Relaxed structures: amorphous SiO2/HfO2 with an oxide layer of 75% V and 25% Ag

Each slab has the added oxide between SiO2 below and HfO2 above. Learned potentials melted, quenched and relaxed it. DFT then relaxed only its middle, for up to 12 steps.

A slab (Ag2Hf24O112Si24V6), relaxed in r2SCAN:
168
Lattice="10.5 0 0 0 10.5 0 0 0 30" pbc="T T F"
O 7.487 4.775 5.461
O 4.785 4.361 5.57
O 6.222 2.207 5.733
O 2.153 3.563 5.93
O 9.976 4.324 5.894
O 9.567 6.902 5.926
Si 6.265 3.812 6.019
O 1.538 8.068 6.146
O 0.274 1.742 6.22
Si 8.825 5.439 6.223
O 9.984 9.557 6.315
O 6.051 10.086 6.293
O 8.296 1.01 6.386
Si 0.625 3.317 6.464
Si 3.409 4.463 6.453
O 2.889 5.972 6.474
O 4.306 8.141 6.55
Si 6.728 1.001 6.717
Si 10.488 8.053 6.664
Si 9.77 0.587 6.807
Si 2.859 7.511 6.914
Si 5.507 8.925 7.296
O 6.395 3.799 7.639
O 8.242 5.737 7.71
O 6.797 7.999 7.734
O 0.604 3.731 8.018
O 3.838 4.085 7.987
O 6.477 1.127 8.345
O 0.049 7.833 8.316
O 9.853 0.628 8.414
Si 7.15 6.618 8.527
O 2.609 7.785 8.498
Si 5.287 4.387 8.649
O 4.895 9.647 8.614
O 5.663 5.964 8.715
Si 1.283 8.1 9.35
Si 5.827 0.193 9.513
Si 0.451 3.166 9.505
Si 0.264 0.431 9.735
O 1.204 1.743 9.694
O 1.236 9.656 9.746
O 9.385 3.108 9.888
O 7.823 6.827 9.979
O 5.185 3.819 10.127
O 7.111 10.051 10.251
O 1.153 4.095 10.596
O 4.904 0.928 10.655
O 1.348 7.232 10.723
O 9.814 0.488 11.017
Si 8.502 3.006 11.232
O 7.496 4.27 11.211
Si 8.251 0.037 11.39
O 7.689 1.649 11.38
Si 7.726 7.619 11.363
O 8.803 8.831 11.45
Si 5.926 4.229 11.504
O 6.169 8.072 11.623
O 3.101 2.536 11.709
Si 2.168 3.845 11.815
O 2.9 5.273 11.801
Si 4.528 1.804 11.956
Si 2.301 6.772 11.95
O 5.493 5.635 12.096
O 3.655 7.66 12.063
O 5.525 2.99 12.452
Si 5.149 7.164 12.454
O 9.366 3.302 12.571
O 8.146 7.037 12.848
O 8.013 10.308 13.066
O 1.371 3.679 13.219
O 4.458 0.883 13.358
O 1.477 6.866 13.367
V 8.632 8.687 13.545
Si 10.453 3.137 13.692
O 10.331 8.717 13.89
O 0.051 1.546 14.111
O 5.317 7.298 14.082
O 3.518 5.338 14.392
V 1.159 7.867 14.797
V 4.266 1.517 15.004
O 10.054 3.997 15.046
O 7.945 8.594 15.022
O 2.552 1.849 15.168
O 5.121 2.971 15.245
V 4.151 6.538 15.183
V 1.069 0.925 15.385
O 2.938 7.753 15.385
O 1.373 9.795 15.472
O 0.514 6.961 15.945
O 4.622 0.537 16.306
Ag 6.766 9.47 16.433
O 8.028 2.848 16.545
V 9.106 4.13 16.486
O 7.919 5.357 16.484
O 4.898 5.67 16.624
Hf 6.149 3.957 16.679
O 0.428 1.491 16.827
O 5.697 2.541 17.968
O 9.907 4.37 18.038
Ag 8.253 0.836 18.058
O 2.79 2.075 18.341
O 6.294 7.398 18.346
O 2.771 4.867 18.443
O 9.776 7.082 18.444
O 2.823 7.335 18.352
O 10.063 9.99 18.374
O 2.819 10.064 18.378
O 6.135 10.19 18.354
O 6.358 4.855 18.537
Hf 4.477 0.874 18.573
Hf 1.162 0.72 18.665
Hf 1.137 6.237 18.715
Hf 4.519 6.197 18.725
Hf 7.945 6.294 18.741
O 8.025 2.474 19.732
Hf 2.752 3.451 19.832
O 0.815 2.341 19.867
Hf 6.211 3.375 19.939
Hf 2.853 8.739 19.929
Hf 9.757 8.777 19.911
Hf 6.34 8.9 19.9
Hf 9.685 3.507 19.994
O 1.079 7.627 20.142
O 4.536 2.275 20.168
O 4.579 7.627 20.171
O 8.007 7.642 20.173
O 0.95 4.903 20.291
O 4.536 4.85 20.326
O 8.183 4.99 20.331
O 4.524 10.167 20.34
O 1.124 10.142 20.411
O 8.061 10.08 20.408
O 2.797 3.749 22.025
O 6.3 3.746 22.023
O 9.795 3.748 22.022
O 2.802 8.999 22.029
O 6.295 8.997 22.022
O 9.797 8.997 22.025
O 2.797 1.027 22.221
O 6.295 1.026 22.221
O 9.797 1.024 22.219
O 2.798 6.277 22.219
O 6.298 6.275 22.217
O 9.798 6.276 22.219
Hf 1.047 5.164 22.507
Hf 4.547 5.163 22.505
Hf 8.047 5.163 22.506
Hf 1.047 10.414 22.51
Hf 4.546 10.412 22.511
Hf 8.045 10.413 22.507
Hf 2.797 2.5 23.609
Hf 6.297 2.5 23.61
Hf 9.796 2.501 23.607
Hf 2.799 7.748 23.611
Hf 6.298 7.749 23.607
Hf 9.798 7.749 23.61
O 1.046 1.355 24.034
O 4.545 1.353 24.036
O 8.047 1.354 24.032
O 1.044 3.796 23.98
O 4.548 3.795 23.981
O 8.047 3.797 23.983
O 1.048 6.603 24.034
O 4.549 6.602 24.032
O 8.048 6.604 24.031
O 1.046 9.045 23.985
O 4.55 9.044 23.987
O 8.044 9.046 23.982

A slab (Ag2Hf24O112Si24V6), relaxed in r2SCAN:
168
Lattice="10.5 0 0 0 10.5 0 0 0 30" pbc="T T F"
O 8.751 1.072 5.435
O 0.899 1.515 5.551
O 9.747 3.645 5.642
O 7.981 8.925 5.712
O 6.188 0.344 5.912
O 9.071 6.394 5.919
O 3.649 1.097 5.966
Si 9.928 2.061 6.022
Si 7.746 10.481 6.152
O 7.373 4.471 6.291
Si 8.949 4.845 6.424
Si 2.13 1.106 6.55
Si 8.864 7.868 6.594
O 10.311 8.581 6.673
Si 5.07 1.144 6.765
O 5.533 2.681 6.931
O 1.906 10.106 7.127
Si 6.373 3.944 7.442
O 9.815 1.931 7.651
O 2.064 2.247 7.683
O 8.029 0.079 7.758
O 5.334 5.141 7.782
Si 0.784 9.171 7.81
O 9.45 4.824 7.981
O 8.181 7.773 8.079
O 4.922 0.519 8.265
O 1.421 7.861 8.495
Si 9.256 0.728 8.59
O 7.304 3.575 8.735
O 10.433 10.126 8.822
O 3.167 4.187 8.932
Si 2.384 2.801 9.147
Si 4.35 5.271 9.051
O 3.718 6.763 9.13
Si 8.486 4.564 9.261
Si 2.166 7.015 9.641
Si 7.866 7.477 9.637
O 7.745 5.891 9.743
Si 4.484 0.69 9.842
O 1.157 5.767 9.885
O 8.836 1.368 9.985
O 3.295 1.766 9.953
O 1.135 3.131 10.083
O 3.855 9.791 10.338
O 5.164 4.826 10.353
O 6.467 7.923 10.372
O 9.432 4.215 10.507
O 9.062 8.095 10.561
Si 0.517 4.503 10.672
O 5.599 1.204 10.918
O 2.443 7.711 11.066
Si 8.812 1.292 11.59
Si 3.417 8.894 11.607
Si 4.967 4.814 11.94
Si 6.17 7.622 11.976
O 8.474 10.283 11.982
Si 8.894 8.742 12.056
O 10.249 1.735 12.222
O 7.641 2.192 12.203
O 0.775 4.762 12.242
Si 6.043 1.928 12.327
O 3.397 4.9 12.33
O 4.801 8.428 12.331
O 5.835 6.089 12.43
O 5.465 3.425 12.554
O 2.418 9.629 12.639
O 7.576 8.024 12.715
O 10.327 8.704 12.801
Si 2.072 4.545 13.193
O 5.647 1.096 13.643
O 1.957 2.955 13.604
Si 1.143 9.281 13.581
V 0.541 1.887 13.779
O 0.868 0.247 14.264
O 2.072 5.536 14.458
O 1.501 8.146 14.669
O 9.984 2.513 14.819
O 10.081 6.151 15.059
O 6.562 6.839 15.062
O 3.883 10.04 15.083
V 5.248 0.33 15.242
Ag 5.235 5.231 15.276
V 1.034 6.635 15.489
O 6.553 9.599 15.538
O 9.591 9.74 15.826
O 3.771 3.888 15.919
V 6.741 8 16.203
Ag 9.876 4.08 16.401
O 5.114 1.298 16.642
O 1.443 2.828 16.939
O 1.704 5.566 16.982
O 8.298 7.666 17.05
V 2.691 4.033 17.123
O 0.53 7.644 17.06
V 9.86 9.067 17.219
O 5.507 7.726 17.335
O 0.701 10.027 18.217
O 8.866 9.953 18.419
O 3.264 2.753 18.455
O 9.947 5.089 18.544
O 3.197 0.236 18.644
Hf 1.496 1.474 18.623
O 6.672 2.634 18.586
O 3.482 5.154 18.567
O 6.539 5.339 18.578
O 6.457 0.094 18.684
O 9.988 2.126 18.719
O 3.031 7.695 18.72
Hf 4.903 1.431 18.764
Hf 8.3 6.413 18.795
Hf 1.23 6.772 18.924
Hf 8.16 1.358 19.034
Hf 4.883 6.739 19.028
O 9.83 7.674 19.326
O 7.011 7.662 19.629
Hf 3.038 9.328 20.102
Hf 10.25 9.516 20.118
O 1.424 2.917 20.15
Hf 10.082 3.863 20.171
Hf 3.191 4.015 20.214
Hf 6.59 4.019 20.157
Hf 6.433 9.408 20.272
O 4.873 2.877 20.36
O 4.743 8.239 20.399
O 1.353 8.251 20.439
O 8.311 2.831 20.497
O 1.356 5.43 20.511
O 4.808 0.241 20.639
O 1.314 0.311 20.582
O 8.359 5.377 20.609
O 8.332 0.064 20.686
O 4.873 5.444 20.676
O 3.09 4.298 22.3
O 6.591 4.299 22.297
O 10.098 4.305 22.302
O 3.091 9.55 22.295
O 6.595 9.548 22.296
O 10.09 9.554 22.297
O 3.092 1.575 22.492
O 6.594 1.575 22.491
O 10.093 1.582 22.488
O 3.093 6.824 22.494
O 6.594 6.825 22.492
O 10.095 6.831 22.491
Hf 1.341 0.464 22.777
Hf 4.842 0.462 22.779
Hf 8.345 0.463 22.781
Hf 1.343 5.712 22.786
Hf 4.843 5.711 22.783
Hf 8.345 5.714 22.782
Hf 3.092 3.047 23.883
Hf 6.594 3.046 23.881
Hf 10.094 3.048 23.883
Hf 3.094 8.298 23.88
Hf 6.595 8.298 23.881
Hf 10.094 8.3 23.881
O 1.341 9.593 24.25
O 1.341 1.899 24.307
O 4.843 1.899 24.305
O 8.345 1.899 24.309
O 1.343 4.341 24.262
O 4.841 4.34 24.255
O 8.34 4.34 24.253
O 4.844 7.15 24.306
O 8.345 7.149 24.308
O 1.343 7.152 24.31
O 4.843 9.591 24.252
O 8.341 9.591 24.256

A slab (Ag2Hf24O112Si24V6), relaxed in r2SCAN:
168
Lattice="10.5 0 0 0 10.5 0 0 0 30" pbc="T T F"
O 8.5 3.417 5.066
O 6.526 1.433 5.585
Si 7.221 2.867 5.986
O 3.839 0.305 6.154
O 5.876 3.805 6.199
Si 9.366 3.855 6.456
Si 5.399 0.698 6.551
O 9.153 5.465 6.608
O 0.466 3.497 6.676
O 6.089 9.77 6.819
O 1.533 9.385 7.006
Si 2.679 0.043 7.302
O 8.234 2.994 7.338
O 3.312 3.668 7.299
O 7.688 7.738 7.396
O 1.906 1.447 7.534
Si 4.943 3.433 7.51
Si 1.785 3.06 7.601
O 5.182 1.82 7.741
Si 8.811 6.591 7.729
O 10.291 7.312 7.921
Si 6.584 8.789 7.986
Si 1.046 8.331 8.184
O 2.461 7.602 8.628
O 5.242 8.067 8.609
O 3.459 9.999 8.648
O 5.672 4.279 8.689
O 8.081 5.749 8.927
O 7.314 9.8 9.035
O 1.367 3.552 9.097
Si 3.756 8.474 9.18
O 0.505 9.265 9.399
Si 6.943 4.819 9.603
O 3.526 4.748 9.977
O 9.051 0.311 10.501
Si 2.186 3.978 10.457
Si 7.511 10.37 10.527
O 7.534 3.627 10.581
O 6.055 5.776 10.583
Si 0.003 10.155 10.645
O 0.966 0.934 10.69
O 3.832 8.415 10.748
O 6.635 1.16 11.006
Si 4.736 4.959 11.049
O 2.667 2.642 11.258
O 5.174 3.455 11.49
O 7.272 9.085 11.484
Si 6.597 2.684 11.587
O 1.564 5.085 11.562
Si 2.023 1.276 11.846
O 8.919 6.525 12.072
O 0.047 9.399 12.103
O 2.842 10.4 12.128
O 4.085 5.847 12.206
Si 3.296 8.812 12.21
O 9.789 3.24 12.418
Si 2.522 6.005 12.583
O 2.2 7.605 12.566
V 7.879 7.844 12.598
O 6.827 2.627 13.218
O 4.514 8.747 13.216
O 1.34 1.695 13.257
Hf 9.354 4.992 13.272
O 6.655 7.133 13.3
Si 10.301 2.172 13.522
O 9.45 0.786 13.598
Si 9.987 9.743 13.617
O 8.708 8.755 13.866
O 2.504 5.313 14.048
O 7.667 4.821 14.189
Si 6.575 3.668 14.489
O 5.023 4.202 14.523
O 10.403 5.932 14.628
Ag 4.473 10.22 14.572
O 0.509 9.52 14.843
O 10.203 3.047 14.88
Ag 5.086 7.429 14.881
V 3.539 4.771 15.429
O 4.203 1.068 15.957
O 6.914 3.096 15.974
Si 0.541 5.748 16.087
O 4.001 6.099 16.179
O 1.651 4.558 16.271
O 6.758 7.771 16.323
O 1.165 7.118 16.614
O 3.917 3.52 16.748
Hf 0.682 8.966 16.744
Hf 0.131 3.047 16.846
O 1.749 1.949 16.998
V 3.476 1.937 17.106
O 8.993 1.944 17.135
O 9.873 5.079 17.098
O 9.185 8.792 17.14
Si 7.472 2.435 17.35
O 2.195 10.013 17.377
V 7.753 7.963 17.558
O 6.392 1.293 17.749
O 7.957 6.538 18.581
O 7.662 3.489 18.711
O 3.925 1.392 18.801
O 7.005 8.91 18.885
O 0.167 3.448 18.954
O 3.484 6.726 18.973
O 0.769 8.725 19.06
Hf 5.743 0.107 19.231
O 3.554 4.161 19.218
Hf 9.364 5.105 19.202
O 4.106 9.365 19.268
Hf 2.242 10.255 19.327
O 0.224 0.787 19.376
O 0.836 5.916 19.354
O 7.821 0.804 19.658
V 2.569 5.519 19.663
V 9.32 0.29 20.228
Hf 3.972 2.741 20.592
Hf 7.391 7.707 20.605
O 2.306 1.445 20.68
O 5.647 1.483 20.678
Hf 0.636 2.583 20.674
Hf 7.335 2.756 20.66
O 5.781 6.692 20.667
O 9.278 6.684 20.678
Hf 0.643 7.606 20.663
Hf 4.165 7.876 20.659
O 9.124 3.987 20.988
O 9.277 9.236 21.026
O 5.774 3.898 21.111
O 2.137 3.97 21.144
O 2.245 9.12 21.108
O 5.879 9.239 21.112
O 2.487 6.556 21.153
O 9.401 1.472 21.409
O 0.522 2.82 22.766
O 4.02 2.812 22.767
O 7.516 2.816 22.77
O 0.521 8.07 22.767
O 4.021 8.064 22.758
O 7.521 8.068 22.763
O 0.522 0.096 22.953
O 4.022 0.091 22.961
O 7.523 0.095 22.956
O 0.52 5.347 22.964
O 4.021 5.338 22.954
O 7.522 5.343 22.957
Hf 2.268 4.228 23.249
Hf 5.771 4.223 23.248
Hf 2.271 9.478 23.245
Hf 5.773 9.477 23.245
Hf 9.272 9.479 23.245
Hf 9.272 4.23 23.251
Hf 0.523 1.563 24.347
Hf 4.022 6.811 24.342
Hf 7.522 6.814 24.346
Hf 4.022 1.561 24.352
Hf 7.522 1.561 24.351
Hf 0.522 6.817 24.352
O 2.268 2.855 24.724
O 5.767 2.856 24.727
O 9.273 2.855 24.721
O 2.274 8.107 24.718
O 5.771 8.106 24.716
O 9.271 8.108 24.719
O 2.27 0.413 24.774
O 5.774 0.414 24.773
O 9.273 0.413 24.773
O 2.273 5.666 24.775
O 5.771 5.665 24.769
O 9.269 5.667 24.78

A slab (Ag2Hf24O112Si24V6), relaxed in r2SCAN:
168
Lattice="10.5 0 0 0 10.5 0 0 0 29" pbc="T T F"
O 1.021 2.878 5.024
O 8.848 3.365 5.003
O 9.662 0.844 5.154
O 3.728 3.622 5.189
O 1.872 5.429 5.21
O 8.555 5.945 5.233
O 8.934 8.699 5.151
O 5.6 1.878 5.492
Si 10.038 2.383 5.543
O 6.349 4.383 5.485
Si 2.183 3.877 5.619
Si 7.954 4.515 5.75
O 3.03 7.819 5.838
Si 5.149 3.364 5.937
Si 8.817 10.15 5.886
Si 9.135 7.288 5.952
O 4.617 9.996 6.006
O 7.244 10.468 6.003
O 0.26 7.228 6.13
Si 1.817 6.752 6.166
Si 5.798 0.552 6.382
Si 4.233 8.568 6.673
O 5.679 7.827 6.868
O 10.024 2.492 7.171
O 2.139 3.711 7.24
O 8.223 7.359 7.311
O 8.171 4.303 7.365
O 9.385 9.998 7.387
O 4.959 3.397 7.565
O 2.187 6.271 7.677
O 5.723 0.973 7.964
Si 6.803 7.678 8.037
Si 9.48 3.697 8.113
O 0.044 4.913 8.216
O 3.749 8.803 8.187
O 1.15 9.013 8.184
Si 1.66 4.864 8.272
Si 5.496 2.386 8.724
Si 10.202 9.527 8.668
O 6.28 6.465 9.011
Si 2.519 9.462 8.954
O 2.72 0.562 9.104
O 6.99 8.94 9.065
O 9.427 8.34 9.511
O 6.805 2.616 9.625
O 9.174 3.353 9.637
O 10.415 0.165 9.8
O 4.327 2.447 9.809
O 2.011 4.571 9.826
Si 8.016 8.639 10.314
Si 3.278 1.397 10.378
O 2.543 8.951 10.457
Si 7.839 3.426 10.56
Si 6.364 6.228 10.625
O 7.168 4.855 10.882
O 2.148 2.264 11.105
O 7.348 7.43 11.171
Si 1.836 3.837 11.268
O 8.423 9.849 11.319
Si 10.005 10.279 11.342
O 4.904 6.215 11.36
O 3.988 0.491 11.52
O 2.229 6.867 11.763
Si 1.887 8.44 11.809
O 0.369 8.994 11.895
O 8.373 2.817 11.957
O 0.382 3.762 11.994
O 10.331 1.078 12.182
O 2.997 4.522 12.234
Si 3.571 6.088 12.325
Si 9.871 2.583 12.575
O 2.689 9.041 13.115
V 3.951 10.432 13.2
O 5.398 9.907 13.556
O 3.842 6.618 13.812
O 6.548 4.242 14.056
O 9.898 2.531 14.161
O 3.467 1.096 14.347
Ag 3.261 3.349 14.251
O 1.155 6.422 14.281
Ag 7.916 6.189 14.727
Hf 2.737 7.885 15.039
O 9.724 4.832 15.273
O 0.98 9.004 15.372
V 6.096 3.905 15.585
V 0.719 5.619 15.642
O 7.9 1.458 15.733
O 1.69 4.101 15.704
O 5.119 2.479 15.753
O 3.703 9.381 15.797
Hf 9.233 2.967 15.942
O 5.11 5.277 16.121
O 9.888 7 16.157
O 8.78 9.545 16.287
Hf 4.266 0.716 16.376
V 10.236 8.594 16.439
O 7.059 7.242 16.539
O 7.514 3.896 16.561
O 2.158 6.734 16.59
O 6.111 10.273 16.626
V 7.669 0.261 16.885
V 5.863 6.414 17.261
O 2.648 1.536 17.372
O 10.329 2.291 17.449
Hf 1.753 3.368 17.613
O 4.609 7.466 17.869
O 0.64 5.058 17.959
O 0.13 8.622 18.084
O 4.782 1.061 18.414
O 3.384 4.51 18.376
O 7.951 0.937 18.485
Hf 2.569 6.428 18.584
O 6.34 5.571 18.663
O 2.651 8.383 19.174
Hf 2.933 1.253 19.469
O 1.343 2.65 19.494
Hf 10.093 1.363 19.555
O 6.344 9.48 19.611
O 1.299 0.105 19.672
O 6.404 2.971 19.809
Hf 5.074 4.4 19.793
Hf 10.231 4.996 19.847
Hf 4.725 8.406 19.759
Hf 6.137 0.981 19.858
O 1.17 6.519 20.017
Hf 0.693 8.671 19.966
O 9.318 3.087 20.236
O 4.102 6.393 20.231
O 9.03 6.362 20.266
O 9.475 10.019 20.278
O 3.839 2.842 20.352
O 3.965 10.204 20.371
O 5.184 1.247 21.915
O 10.431 1.244 21.895
O 5.182 4.746 21.914
O 10.432 4.739 21.899
O 5.185 8.241 21.913
O 10.432 8.245 21.897
O 2.656 1.244 22.102
O 7.903 1.241 22.099
O 2.658 4.74 22.105
O 7.903 4.742 22.092
O 2.659 8.245 22.104
O 7.904 8.241 22.089
Hf 3.774 2.991 22.4
Hf 9.021 2.992 22.377
Hf 3.775 6.493 22.398
Hf 9.022 6.491 22.377
Hf 3.773 9.994 22.397
Hf 9.02 9.991 22.376
Hf 1.18 1.241 23.485
Hf 6.439 1.24 23.496
Hf 1.184 4.739 23.487
Hf 6.439 4.741 23.494
Hf 1.183 8.242 23.485
Hf 6.441 8.239 23.492
O 2.331 2.989 23.921
O 5.145 2.995 23.874
O 7.587 2.992 23.91
O 10.389 2.991 23.852
O 2.33 6.492 23.914
O 5.144 6.493 23.873
O 7.588 6.491 23.908
O 10.39 6.492 23.851
O 2.329 9.992 23.918
O 5.144 9.994 23.869
O 7.587 9.986 23.91
O 10.388 9.997 23.851

A slab (Ag2Hf24O112Si24V6), relaxed in r2SCAN:
168
Lattice="10.5 0 0 0 10.5 0 0 0 30" pbc="T T F"
O 0.058 4.29 5.27
O 0.013 8.662 5.262
O 8.322 10.027 5.341
O 9.067 2.102 5.378
O 1.52 6.485 5.513
O 8.272 7.332 5.536
O 2.605 4.09 5.635
O 2.578 8.879 5.602
O 6.614 1.457 5.66
O 8.034 4.657 5.732
Si 9.26 3.594 5.939
Si 9.034 8.709 5.911
Si 8.101 0.973 6.015
Si 1.323 4.971 6.01
Si 1.286 8.006 5.99
O 4.821 10.1 6.025
O 4.25 2.17 6.119
O 4.728 7.453 6.156
Si 5.319 1.043 6.515
Si 3.852 3.66 6.547
O 4.949 4.838 6.457
Si 8.076 6.075 6.539
Si 3.943 8.838 6.452
Si 5.199 6.271 7.162
O 6.773 6.34 7.423
O 9.126 8.83 7.536
O 8.233 0.871 7.637
O 9.481 3.463 7.556
O 1.112 4.947 7.638
O 9.29 6.03 7.621
O 1.049 8.034 7.603
O 3.565 8.89 8.031
O 5.707 0.946 8.105
O 3.523 3.583 8.107
Si 10.117 4.784 8.26
Si 10.39 8.672 8.539
O 4.507 6.543 8.609
Si 7.152 0.854 8.856
O 1.491 1.993 8.884
O 0.258 10.171 9.009
Si 4.147 7.97 9.198
Si 2.727 2.979 9.368
O 5.622 8.441 9.547
O 7.588 2.13 9.825
O 9.931 4.735 9.805
Si 0.781 0.89 9.898
O 10.228 7.779 9.887
O 7.323 10.16 9.933
O 3.732 2.136 10.365
O 2.226 4.17 10.389
O 3.128 7.999 10.417
Si 6.09 9.437 10.688
O 2.008 0.321 10.839
O 10.046 1.528 10.757
O 4.851 10.428 10.977
O 7.887 6.164 11.092
Si 8.56 2.124 11.172
O 4.771 4.538 11.228
Si 9.168 5.128 11.157
Si 3.512 0.804 11.267
Si 10.348 7.601 11.509
O 8.74 3.688 11.723
V 3.256 4.664 11.761
O 10.304 6.012 11.921
O 6.519 8.486 11.923
Si 2.729 7.852 11.97
O 1.176 8.254 12.103
Si 7.678 7.391 12.184
O 9.049 8.26 12.214
O 2.918 6.29 12.322
O 7.768 1.442 12.399
Ag 6.11 3.1 12.376
O 3.498 0.91 12.892
O 3.604 8.796 12.915
O 2.958 3.679 13.17
O 7.412 6.622 13.587
O 5.08 4.899 13.761
Si 3.413 10.105 13.889
Ag 7.704 1.827 14.51
V 6.055 6.013 14.561
O 1.973 9.927 14.594
V 3.683 3.8 14.865
O 5.115 7.325 15.02
O 4.567 10.156 15.01
O 10.365 7.996 15.155
O 5.015 2.938 15.351
O 2.438 2.626 15.509
O 7.449 8.962 15.486
O 3.485 5.089 15.934
O 6.605 5.197 15.926
V 9.006 8.454 16.055
Hf 5.575 8.974 16.234
Hf 1.353 9.1 16.238
O 7.556 2.333 16.616
O 10.467 2.68 16.715
O 2.921 8.046 16.734
V 1.56 2.084 16.887
O 9.73 9.671 16.904
O 1.597 0.406 17.085
Hf 6.043 3.589 17.154
O 8.86 7.194 17.324
O 5.554 7.407 17.588
Hf 3.745 6.423 17.669
Hf 8.951 2.766 18.035
O 5.747 9.871 18.028
O 4.833 2.263 18.119
O 2.159 2.683 18.336
O 4.822 4.815 18.396
O 7.469 4.12 18.467
O 0.807 8.227 18.521
O 2.262 5.372 18.649
V 9.647 7.819 18.773
O 9.1 1.218 19.169
Hf 3.627 3.542 19.43
O 9.765 4.044 19.437
Hf 4.868 0.686 19.455
O 3.918 7.479 19.538
Hf 5.808 8.2 19.496
O 8.633 8.975 19.48
O 3.24 10.158 19.465
O 9.684 6.517 19.849
Hf 0.878 5.088 20.009
O 6.862 6.663 19.981
Hf 2.301 8.584 20.217
Hf 7.987 5.094 20.299
Hf 9.307 0.04 20.648
O 4.381 2.237 20.635
O 6.026 10 20.624
O 0.681 9.764 20.812
O 1.998 3.691 20.876
O 7.01 3.573 21.042
O 1.557 6.713 21.039
O 8.051 0.83 21.951
O 0.028 1.368 22.074
O 10.361 4.703 22.147
O 2.949 9.034 22.072
O 8.023 5.714 22.347
O 8.195 8.544 22.403
O 4.606 4.928 22.463
O 5.511 8.302 22.544
Hf 1.114 3.097 22.709
Hf 6.098 3.409 22.73
Hf 1.4 10.251 22.744
Hf 6.54 10.148 22.812
O 5.403 1.487 22.884
Hf 1.006 6.358 22.966
O 0.548 8.327 23.08
O 2.427 1.647 23.236
Hf 6.678 6.831 23.491
Hf 9.098 1.333 23.654
O 2.042 4.553 23.715
O 7.731 2.828 23.776
Hf 8.886 4.64 23.872
Hf 3.886 8.467 23.947
Hf 9.271 8.611 24.113
O 6.608 4.903 24.178
O 2.589 6.881 24.173
Hf 4.013 1.238 24.317
O 10.194 3.021 24.297
Hf 3.896 5.141 24.278
O 7.92 10.289 24.32
O 10.418 10.383 24.265
O 9.97 6.3 24.358
O 5.204 10.048 24.438
O 2.691 10.03 24.477
O 4.975 6.853 24.711
O 4.343 3.188 24.792
O 7.737 7.589 24.884
